Relaxed point defects in CsBaSb (Pnma)

Each is one defect in a periodic cell, named by the atoms that it adds and removes. Nearby atoms may have rearranged, and its site needn't be the most stable one. Unless it was free, the lattice is the bulk crystal's, which may come from another functional.

Sb in place of one Cs atom (Ba16Cs15Sb17, charge -2), relaxed in r2SCAN+rVV10:
48
Lattice="-9.6923 0 10.027 -9.6923 0 -10.027 -9.6923 -11.6629 0" pbc="T T T"
Sb -18.521 -10.234 -9.569
Ba -16.274 -7.498 -9.059
Cs -14.521 -4.387 -6.779
Ba -10.927 -1.231 -6.142
Sb -17.204 -7.145 -5.746
Sb -7.494 -1.59 -5.737
Ba -17.842 -10.199 -4.218
Sb -21.375 -10.206 -4.064
Ba -8.23 -4.455 -4.074
Ba -17.923 -4.291 -4.066
Sb -11.696 -4.224 -4.093
Cs -14.541 -1.436 -3.394
Cs -14.541 -7.383 -2.992
Cs -4.842 -1.366 -2.985
Cs -19.461 -7.286 -1.816
Cs -9.762 -1.458 -1.835
Cs -9.84 -7.18 -1.679
Sb -25.903 -10.208 -1.26
Sb -16.523 -10.202 -0.949
Sb -6.951 -4.48 -0.864
Sb -16.634 -4.273 -0.865
Ba -13.173 -4.229 -0.886
Ba -22.577 -10.207 -0.813
Ba -12.411 -10.204 -0.531
Ba -16.117 -7.28 0.845
Ba -6.429 -1.473 0.843
Sb -22.302 -7.341 1.028
Sb -12.722 -7.079 0.985
Sb -3.027 -1.671 0.97
Sb -12.6 -1.418 1.028
Ba -16.253 -1.268 0.968
Cs -19.34 -10.207 1.808
Cs -19.402 -4.422 1.84
Cs -9.71 -4.323 1.847
Cs -14.568 -10.205 3.216
Cs -14.523 -4.35 3.24
Cs -24.247 -10.206 3.256
Ba -10.952 -7.492 3.908
Sb -17.505 -7.343 4.037
Sb -7.805 -1.394 4.044
Ba -20.998 -7.262 4.223
Ba -11.303 -1.48 4.225
Ba -18.106 -10.201 5.938
Sb -11.706 -4.517 5.946
Sb -21.548 -10.204 6.021
Cs -14.564 -7.317 6.63
Cs -9.822 -1.567 8.296
Ba -13.182 -4.525 9.147

Sb in place of one Cs atom (Ba16Cs15Sb17, charge -4), relaxed in r2SCAN+rVV10:
48
Lattice="-9.6923 0 10.027 -9.6923 0 -10.027 -9.6923 -11.6629 0" pbc="T T T"
Ba -16.374 -7.731 -9.051
Sb -19.044 -10.204 -8.438
Cs -14.5 -4.409 -6.779
Ba -10.759 -0.942 -6.466
Sb -17.11 -7.031 -5.675
Sb -7.392 -1.714 -5.681
Ba -17.841 -10.211 -4.502
Sb -21.329 -10.223 -4.063
Ba -8.277 -4.521 -4.025
Sb -11.722 -4.33 -4.03
Ba -17.963 -4.218 -4.004
Cs -14.469 -1.424 -3.515
Cs -14.492 -7.379 -2.936
Cs -4.791 -1.385 -2.934
Cs -19.472 -7.335 -1.999
Cs -9.789 -1.428 -1.984
Sb -25.85 -10.208 -1.495
Cs -9.777 -7.484 -1.528
Sb -16.532 -10.209 -1.039
Ba -22.614 -10.21 -0.882
Ba -13.228 -4.135 -0.87
Sb -7.005 -4.637 -0.814
Sb -16.696 -4.132 -0.802
Ba -12.478 -10.21 -0.335
Ba -6.524 -1.539 0.748
Ba -16.223 -7.231 0.762
Sb -12.864 -6.998 0.939
Sb -3.166 -1.772 0.944
Ba -16.356 -1.025 0.976
Sb -22.303 -7.402 1.075
Sb -12.604 -1.36 1.081
Cs -19.355 -10.216 1.706
Cs -19.466 -4.401 1.89
Cs -9.761 -4.383 1.906
Cs -14.572 -10.219 3.209
Cs -14.488 -4.353 3.238
Cs -24.104 -10.21 3.409
Ba -10.783 -7.816 3.579
Sb -17.508 -7.321 3.965
Sb -7.797 -1.439 3.953
Ba -20.981 -7.301 4.27
Ba -11.273 -1.467 4.277
Ba -17.978 -10.22 5.772
Sb -11.707 -4.453 5.991
Sb -21.432 -10.219 6.181
Cs -14.48 -7.346 6.493
Cs -9.773 -1.26 8.542
Ba -13.229 -4.628 9.15

Sb in place of one Cs atom (Ba16Cs15Sb17, charge +1, atomic moments summing to 0.4 μB), loosely relaxed in r2SCAN+rVV10:
48
Lattice="-9.6923 0 10.027 -9.6923 0 -10.027 -9.6923 -11.6629 0" pbc="T T T"
Ba -15.991 -7.193 -9.203
Sb -18.067 -10.185 -7.705
Cs -14.395 -4.326 -6.794
Sb -17.35 -7.633 -6.079
Ba -11.143 -1.105 -6.133
Sb -7.653 -1.09 -6.099
Ba -17.911 -4.495 -4.293
Ba -8.201 -4.24 -4.289
Sb -11.62 -4.187 -4.181
Sb -21.581 -10.207 -3.898
Ba -18.074 -10.202 -3.859
Cs -14.578 -1.504 -3.369
Cs -14.553 -7.429 -3.181
Cs -4.86 -1.327 -3.181
Cs -19.58 -7.246 -1.762
Cs -9.877 -1.492 -1.751
Cs -9.794 -7.262 -1.663
Sb -16.619 -4.378 -1.109
Sb -6.919 -4.379 -1.102
Ba -13.117 -4.323 -1.011
Sb -16.432 -10.212 -0.893
Sb -26.519 -10.206 -0.658
Ba -22.882 -10.207 -0.747
Ba -12.792 -10.206 -0.639
Ba -16.131 -7.234 0.82
Ba -15.999 -1.561 0.808
Ba -6.429 -1.527 0.828
Sb -12.696 -7.13 0.896
Sb -2.996 -1.625 0.895
Sb -22.239 -7.275 1.001
Sb -12.554 -1.485 0.996
Cs -19.45 -4.373 1.729
Cs -9.762 -4.385 1.723
Cs -19.318 -10.207 1.756
Cs -14.641 -10.203 3.171
Cs -14.406 -4.423 3.212
Cs -23.987 -10.203 3.288
Ba -11.154 -7.638 3.898
Sb -17.428 -7.263 4.063
Sb -7.74 -1.47 4.064
Ba -20.885 -7.266 4.217
Ba -11.2 -1.479 4.209
Sb -11.639 -4.561 5.837
Ba -17.923 -10.204 5.949
Sb -21.339 -10.208 6.081
Cs -14.584 -7.251 6.659
Cs -9.782 -1.481 8.351
Ba -13.108 -4.432 9.021

Sb in place of one Cs atom (Ba16Cs15Sb17, charge -1, atomic moments summing to 0.4 μB), relaxed in r2SCAN+rVV10:
48
Lattice="-9.6923 0 10.027 -9.6923 0 -10.027 -9.6923 -11.6629 0" pbc="T T T"
Sb -18.506 -10.194 -9.401
Ba -16.213 -7.377 -9.076
Cs -14.504 -4.383 -6.759
Ba -10.974 -1.247 -6.108
Sb -17.208 -7.199 -5.786
Sb -7.524 -1.524 -5.809
Ba -17.853 -10.198 -4.164
Ba -8.223 -4.42 -4.115
Ba -17.927 -4.323 -4.103
Sb -11.683 -4.235 -4.085
Sb -21.387 -10.208 -4.019
Cs -14.553 -1.469 -3.386
Cs -14.54 -7.357 -3.032
Cs -4.853 -1.397 -3.033
Cs -19.47 -7.273 -1.803
Cs -9.774 -1.471 -1.804
Cs -9.84 -7.2 -1.681
Sb -26.018 -10.196 -1.168
Sb -16.44 -10.206 -0.939
Sb -6.946 -4.448 -0.915
Sb -16.629 -4.298 -0.913
Ba -13.159 -4.253 -0.891
Ba -22.625 -10.203 -0.806
Ba -12.638 -10.214 -0.559
Ba -16.114 -7.264 0.848
Ba -6.421 -1.491 0.851
Ba -16.21 -1.379 0.937
Sb -22.304 -7.336 1.022
Sb -12.709 -7.101 0.978
Sb -3.018 -1.66 0.978
Sb -12.619 -1.419 1.023
Cs -19.322 -10.207 1.767
Cs -19.414 -4.421 1.816
Cs -9.724 -4.329 1.822
Cs -14.551 -10.204 3.22
Cs -24.223 -10.2 3.298
Cs -14.503 -4.366 3.257
Ba -10.959 -7.505 3.913
Sb -17.488 -7.327 4.039
Sb -7.801 -1.416 4.036
Ba -20.981 -7.263 4.221
Ba -11.293 -1.482 4.227
Ba -18.053 -10.208 5.858
Sb -11.695 -4.521 5.94
Sb -21.471 -10.206 6.067
Cs -14.55 -7.292 6.638
Cs -9.822 -1.527 8.336
Ba -13.165 -4.499 9.139

Sb in place of one Cs atom (Ba16Cs15Sb17, charge -3, atomic moments summing to 0.4 μB), relaxed in r2SCAN+rVV10:
48
Lattice="-9.6923 0 10.027 -9.6923 0 -10.027 -9.6923 -11.6629 0" pbc="T T T"
Ba -16.254 -7.524 -9.006
Sb -18.811 -10.197 -8.824
Cs -14.468 -4.336 -6.741
Ba -10.633 -0.835 -6.578
Sb -17.077 -7.082 -5.665
Sb -7.372 -1.652 -5.656
Ba -17.78 -10.204 -4.253
Sb -21.328 -10.211 -4.11
Ba -8.28 -4.482 -4.046
Ba -17.962 -4.257 -4.03
Sb -11.722 -4.338 -4.028
Cs -14.462 -1.427 -3.486
Cs -14.479 -7.37 -2.927
Cs -4.782 -1.383 -2.926
Cs -19.512 -7.29 -1.979
Cs -9.831 -1.467 -1.975
Cs -9.788 -7.371 -1.593
Sb -26.101 -10.199 -1.211
Sb -16.524 -10.206 -0.958
Ba -22.715 -10.206 -0.903
Ba -13.219 -4.195 -0.876
Sb -6.988 -4.548 -0.841
Sb -16.692 -4.197 -0.819
Ba -12.494 -10.201 -0.467
Ba -16.205 -7.244 0.802
Ba -6.501 -1.514 0.796
Sb -3.119 -1.707 0.942
Sb -22.304 -7.381 1.006
Sb -12.823 -7.044 0.951
Sb -12.611 -1.367 1.02
Ba -16.255 -1.213 1.028
Cs -19.388 -10.211 1.73
Cs -19.483 -4.419 1.895
Cs -9.776 -4.331 1.896
Cs -14.577 -10.21 3.158
Cs -24.212 -10.198 3.327
Cs -14.479 -4.405 3.271
Ba -10.666 -7.867 3.49
Sb -17.506 -7.325 4.006
Sb -7.798 -1.418 4.005
Ba -21.004 -7.294 4.234
Ba -11.304 -1.464 4.244
Ba -18.003 -10.206 5.822
Sb -11.708 -4.463 5.958
Sb -21.452 -10.208 6.098
Cs -14.476 -7.334 6.529
Cs -9.768 -1.36 8.437
Ba -13.205 -4.554 9.13

Sb in place of one Ba atom (Ba15Cs16Sb17, charge +3), relaxed in r2SCAN+rVV10:
48
Lattice="-9.6923 0 10.027 -9.6923 0 -10.027 -9.6923 -11.6629 0" pbc="T T T"
Ba -16.005 -7.374 -9.113
Cs -19.347 -10.206 -8.37
Cs -14.398 -4.3 -6.8
Ba -11.201 -1.441 -5.878
Sb -17.452 -7.747 -5.75
Sb -7.762 -0.988 -5.741
Sb -18.067 -10.202 -4.254
Ba -17.883 -4.417 -4.119
Ba -8.193 -4.346 -4.128
Sb -20.982 -10.206 -3.958
Sb -11.644 -4.332 -4.046
Cs -14.56 -7.307 -3.285
Cs -4.874 -1.46 -3.285
Cs -14.645 -1.535 -3.216
Cs -19.454 -7.274 -1.776
Cs -9.756 -1.485 -1.781
Cs -9.773 -7.321 -1.74
Sb -16.752 -10.211 -1.58
Sb -26.131 -10.196 -1.043
Ba -13.108 -10.213 -0.962
Ba -13.055 -4.384 -0.861
Sb -6.856 -4.436 -0.945
Sb -16.551 -4.304 -0.931
Ba -22.676 -10.208 -0.773
Ba -16.104 -7.283 0.737
Ba -6.413 -1.463 0.749
Ba -16.019 -1.364 0.915
Sb -12.635 -7.37 0.979
Sb -22.244 -7.285 1.014
Sb -12.567 -1.473 1.015
Sb -2.944 -1.391 0.985
Cs -19.356 -10.21 1.742
Cs -19.409 -4.448 1.712
Cs -9.718 -4.315 1.704
Cs -14.389 -4.451 3.218
Cs -14.362 -10.201 3.401
Cs -24.122 -10.204 3.454
Sb -17.353 -7.238 3.964
Sb -7.661 -1.524 3.97
Ba -11.199 -7.31 4.146
Ba -20.84 -7.282 4.189
Ba -11.153 -1.473 4.186
Ba -17.848 -10.21 5.8
Sb -21.3 -10.211 6.024
Sb -11.643 -4.429 5.987
Cs -14.638 -7.218 6.806
Cs -9.769 -1.436 8.288
Ba -13.05 -4.364 9.169

Sb in place of one Ba atom (Ba15Cs16Sb17, charge -3), relaxed in r2SCAN+rVV10:
48
Lattice="-9.6923 0 10.027 -9.6923 0 -10.027 -9.6923 -11.6629 0" pbc="T T T"
Ba -15.943 -7.321 -9.279
Cs -19.233 -10.217 -8.026
Cs -14.286 -4.515 -6.814
Sb -17.466 -6.954 -6.315
Sb -7.698 -1.677 -6.118
Cs -15.198 -10.153 -6.035
Ba -11.114 -1.391 -5.887
Ba -8.201 -4.46 -4.231
Ba -18.028 -4.383 -4.17
Sb -21.675 -10.195 -4.122
Sb -11.616 -4.329 -4.095
Cs -14.542 -6.856 -3.74
Cs -14.614 -1.467 -3.331
Cs -5.179 -1.339 -3.105
Sb -16.262 -9.485 -2.457
Cs -9.319 -0.779 -2.387
Cs -19.465 -7.634 -2.139
Cs -9.79 -7.351 -1.724
Sb -6.77 -4.493 -1.127
Sb -16.495 -4.288 -1.073
Sb -26.327 -10.225 -0.989
Ba -22.825 -10.238 -0.869
Ba -13.237 -10.213 -0.915
Ba -13.018 -4.351 -0.933
Sb -16.664 -10.715 -0.001
Ba -16.11 -7.368 0.548
Ba -15.972 -1.443 0.834
Sb -22.149 -7.306 0.904
Sb -12.591 -7.293 0.915
Sb -12.517 -1.487 0.898
Sb -2.809 -1.538 0.962
Ba -6.271 -1.97 1.151
Cs -9.683 -4.282 1.541
Cs -19.277 -4.43 1.644
Cs -19.638 -10.303 1.989
Cs -14.558 -4.489 3.121
Cs -14.597 -10.217 3.185
Sb -17.412 -7.331 3.881
Ba -11.158 -7.352 4.065
Ba -20.844 -7.312 4.105
Sb -7.845 -1.478 4.15
Ba -11.356 -1.477 4.162
Ba -17.881 -10.187 5.832
Sb -11.802 -4.436 5.872
Sb -21.348 -10.193 5.967
Cs -14.636 -7.319 6.634
Cs -9.767 -1.395 8.248
Ba -12.985 -4.413 9.063

Sb in place of one Ba atom (Ba15Cs16Sb17, charge -5), relaxed in r2SCAN+rVV10:
48
Lattice="-9.6923 0 10.027 -9.6923 0 -10.027 -9.6923 -11.6629 0" pbc="T T T"
Ba -15.862 -7.104 -9.429
Cs -19.245 -10.215 -8.24
Cs -15.263 -10.214 -6.856
Cs -14.165 -4.253 -6.742
Sb -17.139 -6.634 -6.49
Ba -10.685 -1.025 -5.626
Sb -18.209 -10.219 -4.598
Ba -8.148 -4.45 -4.223
Ba -17.826 -4.302 -4.24
Sb -11.539 -4.26 -4.036
Sb -22.162 -10.204 -3.85
Cs -15.399 -7.997 -3.396
Cs -5.68 -0.752 -3.403
Cs -14.536 -1.589 -3.337
Cs -19.304 -7.815 -1.85
Cs -9.562 -0.918 -1.823
Cs -9.712 -7.275 -1.695
Sb -16.435 -4.593 -1.135
Sb -6.737 -4.184 -1.122
Ba -12.972 -4.545 -0.958
Sb -26.368 -10.224 -0.839
Ba -22.928 -10.212 -0.658
Ba -13.021 -10.201 -0.703
Sb -16.434 -10.201 -0.33
Ba -15.875 -1.679 0.611
Sb -22.12 -7.185 0.933
Sb -12.444 -1.577 0.937
Sb -12.396 -7.311 1.145
Ba -15.933 -7.201 1.069
Ba -6.239 -1.562 1.058
Sb -2.707 -1.44 1.131
Cs -19.313 -4.441 1.644
Cs -9.638 -4.307 1.66
Cs -19.445 -10.207 1.96
Cs -14.582 -10.189 3.225
Cs -14.177 -4.499 3.299
Sb -17.153 -2.118 3.56
Sb -17.538 -7.393 4.114
Sb -7.838 -1.346 4.107
Ba -21.045 -7.274 4.246
Ba -11.344 -1.468 4.242
Ba -10.665 -7.724 4.384
Ba -17.862 -10.207 5.995
Sb -11.53 -4.495 5.979
Sb -21.451 -10.205 6.056
Cs -14.543 -7.15 6.659
Cs -9.722 -1.469 8.315
Ba -12.969 -4.214 9.066

Sb in place of one Ba atom (Ba15Cs16Sb17, charge +2, atomic moments summing to 0.4 μB), relaxed in r2SCAN+rVV10:
48
Lattice="-9.6923 0 10.027 -9.6923 0 -10.027 -9.6923 -11.6629 0" pbc="T T T"
Ba -16.016 -7.353 -9.117
Cs -19.339 -10.206 -8.332
Cs -14.41 -4.316 -6.797
Ba -11.194 -1.44 -5.875
Sb -17.461 -7.656 -5.814
Sb -7.775 -1.08 -5.815
Sb -18.055 -10.206 -4.259
Ba -17.886 -4.416 -4.137
Ba -8.192 -4.335 -4.149
Sb -21.034 -10.207 -3.989
Sb -11.65 -4.343 -4.043
Cs -14.601 -7.341 -3.28
Cs -4.913 -1.419 -3.282
Cs -14.634 -1.524 -3.217
Cs -19.431 -7.309 -1.794
Cs -9.73 -1.448 -1.8
Cs -9.767 -7.312 -1.75
Sb -16.693 -10.206 -1.396
Sb -26.139 -10.199 -1.025
Sb -6.859 -4.424 -0.96
Ba -13.087 -10.211 -0.925
Ba -13.052 -4.385 -0.865
Sb -16.546 -4.324 -0.944
Ba -22.678 -10.208 -0.79
Ba -16.083 -7.305 0.755
Ba -6.395 -1.452 0.762
Ba -16.022 -1.388 0.908
Sb -22.247 -7.285 1.006
Sb -12.608 -7.346 0.982
Sb -12.56 -1.473 1.007
Sb -2.922 -1.417 0.988
Cs -19.336 -10.21 1.741
Cs -19.388 -4.434 1.719
Cs -9.697 -4.334 1.718
Cs -14.408 -4.441 3.224
Cs -24.175 -10.202 3.443
Cs -14.386 -10.205 3.359
Sb -17.357 -7.247 3.98
Sb -7.661 -1.507 3.986
Ba -20.849 -7.289 4.182
Ba -11.189 -7.308 4.152
Ba -11.157 -1.465 4.181
Ba -17.86 -10.208 5.819
Sb -21.315 -10.211 6.021
Sb -11.653 -4.413 5.986
Cs -14.63 -7.233 6.808
Cs -9.767 -1.441 8.281
Ba -13.054 -4.366 9.162

Sb in place of one Ba atom (Ba15Cs16Sb17, charge -2, atomic moments summing to 0.4 μB), relaxed in r2SCAN+rVV10:
48
Lattice="-9.6923 0 10.027 -9.6923 0 -10.027 -9.6923 -11.6629 0" pbc="T T T"
Ba -15.938 -7.215 -9.285
Cs -19.25 -10.188 -8.485
Cs -14.364 -4.353 -6.749
Cs -14.988 -10.207 -6.545
Sb -17.291 -7.021 -6.215
Sb -7.601 -1.717 -6.195
Ba -11.005 -1.328 -5.895
Sb -18.904 -10.205 -4.773
Ba -17.887 -4.354 -4.186
Ba -8.195 -4.398 -4.184
Sb -11.637 -4.325 -4.078
Sb -21.672 -10.203 -3.89
Cs -14.539 -1.482 -3.293
Cs -14.99 -7.638 -3.223
Cs -5.259 -1.136 -3.21
Cs -9.489 -1.056 -1.954
Cs -19.211 -7.69 -1.94
Cs -9.743 -7.238 -1.772
Sb -6.778 -4.313 -1.052
Sb -26.17 -10.214 -1.008
Sb -16.487 -4.441 -1.046
Ba -12.999 -4.414 -0.934
Ba -13 -10.202 -0.74
Ba -22.752 -10.217 -0.623
Sb -16.402 -10.204 -0.562
Ba -15.94 -1.549 0.755
Sb -12.473 -7.255 1.008
Sb -22.157 -7.236 0.968
Ba -15.968 -7.22 0.981
Sb -12.469 -1.534 0.975
Ba -6.279 -1.534 0.979
Sb -2.783 -1.493 1.002
Cs -19.302 -4.446 1.718
Cs -9.608 -4.311 1.695
Cs -19.337 -10.21 1.883
Cs -14.57 -10.203 3.235
Cs -14.372 -4.402 3.291
Ba -11.002 -7.412 4.136
Sb -17.446 -7.339 4.106
Sb -7.747 -1.408 4.107
Ba -20.958 -7.3 4.201
Ba -11.258 -1.456 4.201
Ba -17.963 -10.209 5.933
Sb -21.471 -10.21 6.033
Sb -11.637 -4.43 5.958
Cs -14.548 -7.277 6.742
Cs -9.735 -1.51 8.269
Ba -12.989 -4.342 9.102

Sb in place of one Ba atom (Ba15Cs16Sb17, charge -4, atomic moments summing to 0.3 μB), loosely relaxed in r2SCAN+rVV10:
48
Lattice="-9.6923 0 10.027 -9.6923 0 -10.027 -9.6923 -11.6629 0" pbc="T T T"
Ba -15.88 -7.119 -9.433
Cs -19.255 -10.205 -8.257
Cs -15.344 -10.22 -6.728
Cs -14.202 -4.285 -6.743
Sb -17.155 -6.709 -6.458
Ba -10.735 -1.251 -5.767
Sb -18.703 -10.217 -4.527
Ba -8.132 -4.465 -4.225
Ba -17.817 -4.288 -4.24
Sb -11.549 -4.31 -4.048
Sb -21.7 -10.202 -3.873
Cs -15.404 -7.947 -3.333
Cs -14.473 -1.461 -3.336
Cs -5.702 -0.796 -3.335
Cs -19.286 -7.657 -1.809
Cs -9.561 -1.082 -1.791
Cs -9.721 -7.26 -1.713
Sb -16.439 -4.58 -1.128
Sb -6.742 -4.185 -1.113
Ba -12.985 -4.529 -0.966
Sb -26.305 -10.225 -0.851
Ba -22.849 -10.212 -0.688
Ba -13.018 -10.203 -0.693
Sb -16.428 -10.203 -0.361
Ba -15.886 -1.661 0.609
Sb -22.138 -7.198 0.919
Sb -12.454 -1.566 0.924
Sb -12.402 -7.291 1.117
Ba -15.918 -7.217 1.07
Ba -6.221 -1.543 1.067
Sb -2.711 -1.464 1.107
Cs -19.284 -4.495 1.634
Cs -9.605 -4.262 1.65
Cs -19.402 -10.21 1.928
Cs -14.496 -10.187 3.325
Cs -14.203 -4.466 3.289
Sb -17.157 -2.046 3.594
Sb -17.507 -7.407 4.122
Sb -7.812 -1.337 4.118
Ba -21.034 -7.297 4.217
Ba -11.338 -1.446 4.219
Ba -10.73 -7.504 4.257
Ba -17.922 -10.21 6.014
Sb -11.542 -4.444 5.974
Sb -21.527 -10.201 6.051
Cs -14.479 -7.276 6.662
Cs -9.731 -1.477 8.302
Ba -12.98 -4.232 9.063

Cs in place of one Sb atom (Ba16Cs17Sb15, charge +2), relaxed in r2SCAN+rVV10:
48
Lattice="-9.6923 0 10.027 -9.6923 0 -10.027 -9.6923 -11.6629 0" pbc="T T T"
Ba -15.941 -7.294 -9.203
Cs -19.336 -10.226 -8.359
Cs -14.414 -4.39 -6.785
Sb -17.331 -7.235 -6.052
Sb -7.637 -1.543 -6.053
Ba -11.114 -1.469 -5.891
Ba -17.684 -10.221 -4.425
Ba -8.12 -4.471 -4.238
Ba -17.821 -4.311 -4.225
Sb -21.124 -10.222 -3.976
Sb -11.68 -4.378 -4.039
Cs -14.542 -7.213 -3.326
Cs -4.844 -1.564 -3.308
Cs -14.567 -1.492 -3.285
Cs -19.494 -6.804 -1.908
Cs -9.791 -1.972 -1.919
Cs -9.753 -7.31 -1.735
Sb -16.477 -4.389 -1.014
Sb -6.782 -4.375 -1.024
Sb -26.25 -10.217 -0.948
Ba -22.855 -10.214 -0.945
Ba -13.107 -10.213 -0.853
Cs -19.122 -10.239 -0.779
Ba -13.023 -4.389 -0.828
Ba -15.924 -1.479 0.827
Sb -22.085 -7.378 0.92
Ba -15.979 -7.285 0.862
Ba -6.3 -1.491 0.874
Sb -12.374 -1.393 0.913
Sb -12.55 -7.333 0.989
Sb -2.876 -1.437 0.995
Cs -19.257 -4.384 1.731
Cs -9.564 -4.394 1.727
Cs -19.645 -10.221 2.643
Cs -24.08 -10.213 3.172
Cs -14.396 -4.386 3.246
Cs -14.372 -10.222 3.408
Sb -17.366 -7.363 4.002
Sb -7.679 -1.412 4.015
Ba -11.113 -7.309 4.139
Ba -20.876 -7.204 4.192
Ba -11.186 -1.569 4.196
Sb -21.402 -10.216 6.039
Ba -17.872 -10.219 5.964
Sb -11.669 -4.403 6.004
Cs -14.563 -7.285 6.744
Cs -9.754 -1.454 8.304
Ba -13.025 -4.376 9.207

Cs in place of one Sb atom (Ba16Cs17Sb15, charge +4), relaxed in r2SCAN+rVV10:
48
Lattice="-9.6923 0 10.027 -9.6923 0 -10.027 -9.6923 -11.6629 0" pbc="T T T"
Ba -16.191 -7.271 -9.145
Cs -19.093 -10.205 -7.689
Cs -14.488 -4.47 -6.754
Sb -17.437 -7.371 -5.877
Ba -11.289 -1.427 -5.949
Sb -7.739 -1.371 -5.874
Ba -17.945 -4.45 -4.218
Ba -8.242 -4.306 -4.223
Ba -17.999 -10.206 -4.053
Sb -11.748 -4.294 -4.074
Sb -21.392 -10.21 -3.948
Cs -14.456 -6.995 -3.418
Cs -4.771 -1.732 -3.369
Cs -14.737 -1.492 -3.261
Cs -9.727 -6.937 -1.907
Cs -19.737 -7.142 -1.825
Cs -10.044 -1.61 -1.828
Cs -14.565 -10.173 -1.273
Sb -16.594 -4.436 -1.009
Sb -6.913 -4.306 -0.999
Sb -26.661 -10.203 -0.93
Ba -23.073 -10.205 -0.875
Ba -13.109 -4.364 -0.836
Ba -11 -10.215 -0.729
Sb -12.602 -7.492 0.793
Sb -2.93 -1.267 0.787
Ba -16.189 -1.478 0.874
Sb -22.389 -7.32 0.991
Ba -16.017 -7.058 1.018
Ba -6.342 -1.671 1.007
Sb -12.702 -1.428 0.985
Cs -19.673 -10.207 1.775
Cs -19.444 -4.368 1.751
Cs -9.743 -4.387 1.76
Cs -24.23 -10.206 3.289
Cs -14.413 -10.209 3.33
Cs -14.499 -4.252 3.276
Sb -17.478 -7.269 4.009
Sb -7.795 -1.492 4.008
Ba -11.296 -7.321 4.083
Ba -20.941 -7.262 4.155
Ba -11.263 -1.494 4.158
Ba -17.982 -10.216 5.767
Sb -21.526 -10.206 6.021
Sb -11.761 -4.46 5.958
Cs -14.735 -7.274 6.765
Cs -9.741 -1.829 8.125
Ba -13.127 -4.392 9.189

Cs in place of one Sb atom (Ba16Cs17Sb15, charge -2, atomic moments summing to 0.4 μB), relaxed in r2SCAN+rVV10:
48
Lattice="-9.6923 0 10.027 -9.6923 0 -10.027 -9.6923 -11.6629 0" pbc="T T T"
Ba -16.033 -7.299 -9.247
Cs -19.34 -10.225 -8.405
Cs -14.486 -4.367 -6.81
Sb -17.4 -7.234 -6.152
Sb -7.733 -1.539 -6.142
Ba -11.161 -1.455 -5.89
Ba -17.706 -10.203 -4.49
Ba -17.871 -4.443 -4.152
Ba -8.176 -4.327 -4.128
Sb -11.695 -4.375 -4.026
Sb -21.189 -10.235 -3.917
Cs -4.867 -1.54 -3.457
Cs -14.607 -7.267 -3.401
Cs -14.563 -1.485 -3.221
Cs -9.751 -7.304 -1.776
Cs -19.657 -6.999 -1.779
Cs -9.937 -1.804 -1.846
Sb -26.14 -10.231 -1.004
Sb -16.516 -4.37 -0.998
Sb -6.854 -4.344 -0.953
Cs -18.083 -10.263 -0.934
Ba -13.216 -10.238 -0.914
Ba -22.658 -10.207 -0.788
Ba -13.091 -4.457 -0.834
Ba -15.991 -1.476 0.808
Ba -6.277 -1.367 0.903
Ba -16.046 -7.387 0.967
Sb -22.283 -7.258 1.029
Sb -12.497 -7.33 0.988
Sb -12.52 -1.501 0.995
Sb -2.814 -1.47 0.976
Cs -19.253 -4.5 1.72
Cs -9.601 -4.352 1.757
Cs -19.494 -10.168 2.319
Cs -14.471 -4.419 3.214
Cs -24.104 -10.198 3.273
Cs -14.404 -10.216 3.394
Ba -11.137 -7.331 4.146
Sb -7.652 -1.519 4.112
Ba -20.818 -7.252 4.183
Sb -17.33 -7.229 4.199
Ba -11.135 -1.486 4.173
Ba -17.804 -10.216 5.892
Sb -21.279 -10.207 5.999
Sb -11.688 -4.382 5.98
Cs -14.528 -7.31 6.815
Cs -9.754 -1.451 8.243
Ba -13.103 -4.336 9.174

Cs in place of one Sb atom (Ba16Cs17Sb15, charge -4), relaxed in r2SCAN+rVV10:
48
Lattice="-9.6923 0 10.027 -9.6923 0 -10.027 -9.6923 -11.6629 0" pbc="T T T"
Ba -16 -7.342 -9.2
Cs -19.359 -10.238 -8.37
Cs -14.434 -4.403 -6.825
Sb -17.432 -7.296 -6.131
Sb -7.756 -1.481 -6.098
Ba -11.176 -1.44 -5.91
Ba -17.727 -10.21 -4.322
Ba -17.863 -4.459 -4.157
Ba -8.159 -4.297 -4.109
Sb -21.241 -10.203 -3.977
Sb -11.655 -4.354 -4.037
Cs -14.587 -7.217 -3.481
Cs -4.906 -1.557 -3.441
Cs -14.587 -1.497 -3.216
Cs -19.63 -7.075 -1.858
Cs -9.748 -7.284 -1.817
Cs -9.922 -1.728 -1.847
Sb -26.133 -10.25 -0.985
Sb -16.561 -4.349 -0.983
Ba -13.24 -10.219 -0.924
Ba -13.105 -4.425 -0.879
Sb -6.844 -4.448 -0.929
Ba -22.625 -10.234 -0.82
Cs -17.984 -10.23 -0.75
Ba -15.987 -7.329 0.919
Sb -12.497 -7.309 0.937
Ba -16.024 -1.467 0.858
Ba -6.317 -1.481 0.917
Sb -2.83 -1.485 0.938
Sb -22.241 -7.283 1.004
Sb -12.565 -1.498 1
Cs -9.611 -4.361 1.739
Cs -19.287 -4.458 1.751
Cs -19.43 -10.208 2.454
Cs -14.473 -4.37 3.216
Cs -24.105 -10.173 3.254
Cs -14.408 -10.215 3.369
Ba -11.152 -7.32 4.108
Sb -17.317 -7.216 4.139
Sb -7.674 -1.505 4.13
Ba -20.796 -7.242 4.157
Ba -11.161 -1.49 4.157
Ba -17.803 -10.191 5.907
Sb -21.296 -10.185 5.987
Sb -11.656 -4.399 5.968
Cs -14.558 -7.338 6.833
Cs -9.763 -1.444 8.187
Ba -13.093 -4.369 9.129
